Relaxed structures: Zr(0001) on Sc2O3(110) (bixbyite structure)

The metal film is strained to fit the substrate, and the learned potential PET-MAD placed it. DFT then relaxed the substrate's upper half and the film's two nearest planes, with the rest of the film rigid.

The strained film alone (60 Zr atoms), relaxed in r2SCAN+rVV10:
60
Lattice="8.4983 0 0 2.8328 16.0246 0 0 0 33.5858" pbc="T T F"
Zr 5.938 6.512 20.34
Zr 4.795 0.124 20.395
Zr 7.833 1.178 20.368
Zr 2.336 2.249 20.366
Zr 5.365 3.321 20.381
Zr 8.383 4.388 20.4
Zr 2.926 5.463 20.39
Zr 8.936 7.582 20.372
Zr 3.48 8.659 20.388
Zr 6.496 9.734 20.4
Zr 9.522 10.789 20.389
Zr 4.045 11.881 20.385
Zr 7.068 12.942 20.374
Zr 10.072 13.992 20.374
Zr 4.588 15.074 20.387
Zr 1.178 0.758 22.798
Zr 4.184 1.836 22.807
Zr 7.208 2.882 22.803
Zr 1.742 3.954 22.806
Zr 4.769 5.04 22.805
Zr 7.765 6.112 22.806
Zr 2.285 7.161 22.806
Zr 5.322 8.221 22.797
Zr 8.358 9.304 22.803
Zr 2.877 10.372 22.796
Zr 5.885 11.444 22.808
Zr 8.914 12.503 22.807
Zr 3.433 13.579 22.813
Zr 6.46 14.636 22.8
Zr 9.488 15.709 22.8
Zr 4.772 0.197 25.465
Zr 7.793 1.265 25.465
Zr 2.317 2.334 25.465
Zr 5.338 3.402 25.465
Zr 8.36 4.47 25.465
Zr 2.883 5.539 25.465
Zr 5.905 6.607 25.465
Zr 8.926 7.675 25.465
Zr 3.45 8.744 25.465
Zr 6.471 9.812 25.465
Zr 9.493 10.88 25.465
Zr 4.016 11.949 25.465
Zr 7.038 13.017 25.465
Zr 10.059 14.085 25.465
Zr 4.583 15.153 25.465
Zr 1.121 0.909 28.034
Zr 4.142 1.978 28.034
Zr 7.164 3.046 28.034
Zr 1.687 4.114 28.034
Zr 4.709 5.183 28.034
Zr 7.73 6.251 28.034
Zr 2.254 7.319 28.034
Zr 5.275 8.388 28.034
Zr 8.297 9.456 28.034
Zr 2.82 10.524 28.034
Zr 5.842 11.592 28.034
Zr 8.864 12.661 28.034
Zr 3.387 13.729 28.034
Zr 6.408 14.797 28.034
Zr 9.43 15.866 28.034

The substrate's slab alone (96 O and 64 Sc atoms), relaxed in r2SCAN+rVV10:
160
Lattice="8.4983 0 0 2.8328 16.0246 0 0 0 33.5858" pbc="T T F"
O 5.356 1.201 5.5
O 4.779 6.732 5.508
O 2.523 9.213 5.5
O 10.444 14.744 5.508
Sc 1.056 5.086 5.617
O 8.932 7.026 5.58
Sc 6.721 13.098 5.617
O 6.099 15.039 5.58
O 2.112 3.327 5.669
O 7.778 11.339 5.669
Sc 4.031 2.662 5.794
O 7.66 4.728 5.83
Sc 6.845 6.725 5.796
Sc 9.697 10.675 5.794
O 4.827 12.741 5.83
Sc 4.013 14.737 5.796
O 0.856 0.672 5.874
O 6.522 8.684 5.874
Sc 7.277 0.722 5.96
Sc 4.444 8.734 5.96
O 4.845 3.979 7
Sc 1.595 7.855 7.01
O 10.511 11.991 7
Sc 7.261 15.867 7.01
Sc 1.361 2.012 7.245
O 2.139 5.746 7.156
Sc 7.027 10.024 7.245
O 7.804 13.758 7.156
O 7.809 2.316 7.304
Sc 4.238 5.977 7.326
O 4.976 10.328 7.304
Sc 9.903 13.989 7.326
O 3.474 1.665 7.42
O 9.14 9.677 7.42
Sc 6.873 4.112 7.621
Sc 4.04 12.124 7.621
O 6.303 6.198 7.683
O 3.655 7.965 7.674
O 3.47 14.211 7.683
O 9.321 15.977 7.674
O 0.818 0.731 8.933
Sc 4.021 3.147 8.887
O 9.319 7.304 8.915
O 6.483 8.743 8.933
Sc 9.687 11.159 8.887
O 6.487 15.316 8.915
O 1.894 3.238 8.996
O 7.559 11.25 8.996
Sc 7.296 1.279 9.107
Sc 1.614 5.287 9.134
Sc 4.463 9.291 9.107
Sc 7.28 13.3 9.134
O 8.089 4.862 9.195
O 5.256 12.874 9.195
O 6.062 3.002 9.269
O 3.776 5.174 9.267
O 3.229 11.015 9.269
O 9.441 13.187 9.267
Sc 7.292 6.878 9.362
Sc 4.459 14.89 9.362
O 6.336 0.096 10.507
O 3.503 8.108 10.507
Sc 1.61 1.864 10.559
O 3.761 2.042 10.587
Sc 7.275 9.876 10.559
O 9.427 10.054 10.587
Sc 7.076 4.009 10.836
O 6.078 5.863 10.77
Sc 1.416 8.01 10.808
Sc 4.243 12.021 10.836
O 3.245 13.876 10.77
Sc 7.081 16.023 10.808
O 8.086 2.149 10.91
O 5.253 10.161 10.91
O 1.897 5.97 11.083
Sc 4.046 6.153 11.085
O 7.563 13.982 11.083
Sc 9.712 14.165 11.085
O 7.829 7.912 11.157
O 4.996 15.925 11.157
Sc 6.876 1.147 12.319
Sc 4.043 9.16 12.319
O 1.894 2.821 12.402
O 8.089 4.99 12.41
O 7.56 10.833 12.402
O 5.256 13.002 12.41
O 6.07 3.14 12.473
O 3.237 11.152 12.473
Sc 4.039 2.721 12.59
Sc 6.878 6.715 12.57
Sc 9.705 10.733 12.59
Sc 4.045 14.728 12.57
O 4.844 0.722 12.72
O 3.76 4.774 12.662
O 4.843 7.283 12.732
O 2.011 8.734 12.72
O 9.425 12.787 12.662
O 10.509 15.296 12.732
Sc 1.614 4.873 12.848
Sc 7.28 12.886 12.848
O 7.821 1.776 14.045
O 7.697 7.995 13.977
O 4.988 9.788 14.045
O 4.864 16.008 13.977
Sc 7.284 3.85 14.052
Sc 4.451 11.862 14.052
Sc 1.414 2.002 14.259
Sc 4.239 6.008 14.293
O 2.166 6.34 14.259
Sc 7.079 10.014 14.259
Sc 9.905 14.021 14.293
O 7.831 14.352 14.259
O 6.326 5.66 14.366
O 3.494 13.672 14.366
Sc 4.029 0.152 14.513
Sc 9.694 8.164 14.513
O 3.49 2.231 14.574
O 9.155 10.243 14.574
O 0.822 4.009 14.651
O 6.487 12.021 14.651
Sc 6.846 7.106 15.805
Sc 4.013 15.118 15.805
O 6.454 3.248 15.867
O 3.641 4.715 15.919
O 4.737 7.242 15.9
O 3.621 11.261 15.867
O 9.306 12.728 15.919
O 10.403 15.254 15.9
O 0.93 1.198 16.133
Sc 7.281 1.267 16.063
Sc 1.636 5.294 16.142
O 6.595 9.21 16.133
Sc 4.449 9.279 16.063
Sc 7.302 13.306 16.142
O 5.215 0.88 16.156
O 8.916 7.011 16.218
O 2.382 8.893 16.156
O 6.083 15.023 16.218
Sc 4.385 2.84 16.459
Sc 10.05 10.852 16.459
O 9.204 4.085 17.477
Sc 4.487 5.781 17.463
O 6.58 5.99 17.46
O 6.372 12.097 17.477
Sc 10.152 13.793 17.463
O 3.748 14.003 17.46
Sc 7.033 3.984 17.646
Sc 9.903 7.987 17.61
Sc 4.2 11.996 17.646
Sc 7.07 15.999 17.61
O 3.154 1.708 17.816
Sc 1.152 2.216 17.805
O 2.604 6.429 17.837
O 8.82 9.72 17.816
Sc 6.817 10.229 17.805
O 8.27 14.441 17.837
O 7.653 1.958 17.983
O 4.82 9.97 17.983
O 5.056 3.921 18.064
O 2.224 11.934 18.064

The strained film alone (60 Zr atoms), relaxed in r2SCAN+rVV10:
60
Lattice="8.4983 0 0 2.8328 16.0246 0 0 0 33.5858" pbc="T T F"
Zr 7.442 1.066 20.308
Zr 1.965 2.135 20.308
Zr 4.987 3.203 20.308
Zr 8.009 4.271 20.308
Zr 2.532 5.339 20.308
Zr 5.554 6.408 20.308
Zr 8.575 7.476 20.308
Zr 3.098 8.544 20.308
Zr 6.12 9.613 20.308
Zr 9.142 10.681 20.308
Zr 3.665 11.749 20.308
Zr 6.687 12.818 20.308
Zr 9.708 13.886 20.308
Zr 4.232 14.954 20.308
Zr 7.253 16.023 20.308
Zr 0.8 0.675 22.743
Zr 3.822 1.743 22.743
Zr 6.843 2.812 22.743
Zr 1.366 3.88 22.743
Zr 4.388 4.948 22.743
Zr 7.41 6.016 22.743
Zr 1.933 7.085 22.743
Zr 4.955 8.153 22.743
Zr 7.976 9.221 22.743
Zr 2.5 10.29 22.743
Zr 5.521 11.358 22.743
Zr 8.543 12.426 22.743
Zr 3.066 13.495 22.743
Zr 6.088 14.563 22.743
Zr 9.109 15.631 22.743
Zr 4.437 0.007 25.387
Zr 7.459 1.076 25.387
Zr 1.982 2.144 25.387
Zr 5.003 3.212 25.387
Zr 8.025 4.281 25.387
Zr 2.548 5.349 25.387
Zr 5.57 6.417 25.387
Zr 8.592 7.486 25.387
Zr 3.115 8.554 25.387
Zr 6.137 9.622 25.387
Zr 9.158 10.691 25.387
Zr 3.681 11.759 25.387
Zr 6.703 12.827 25.387
Zr 9.725 13.895 25.387
Zr 4.248 14.964 25.387
Zr 0.786 0.72 27.956
Zr 3.807 1.788 27.956
Zr 6.829 2.856 27.956
Zr 1.352 3.925 27.956
Zr 4.374 4.993 27.956
Zr 7.396 6.061 27.956
Zr 1.919 7.13 27.956
Zr 4.941 8.198 27.956
Zr 7.962 9.266 27.956
Zr 2.485 10.334 27.956
Zr 5.507 11.403 27.956
Zr 8.529 12.471 27.956
Zr 3.052 13.539 27.956
Zr 6.074 14.608 27.956
Zr 9.095 15.676 27.956
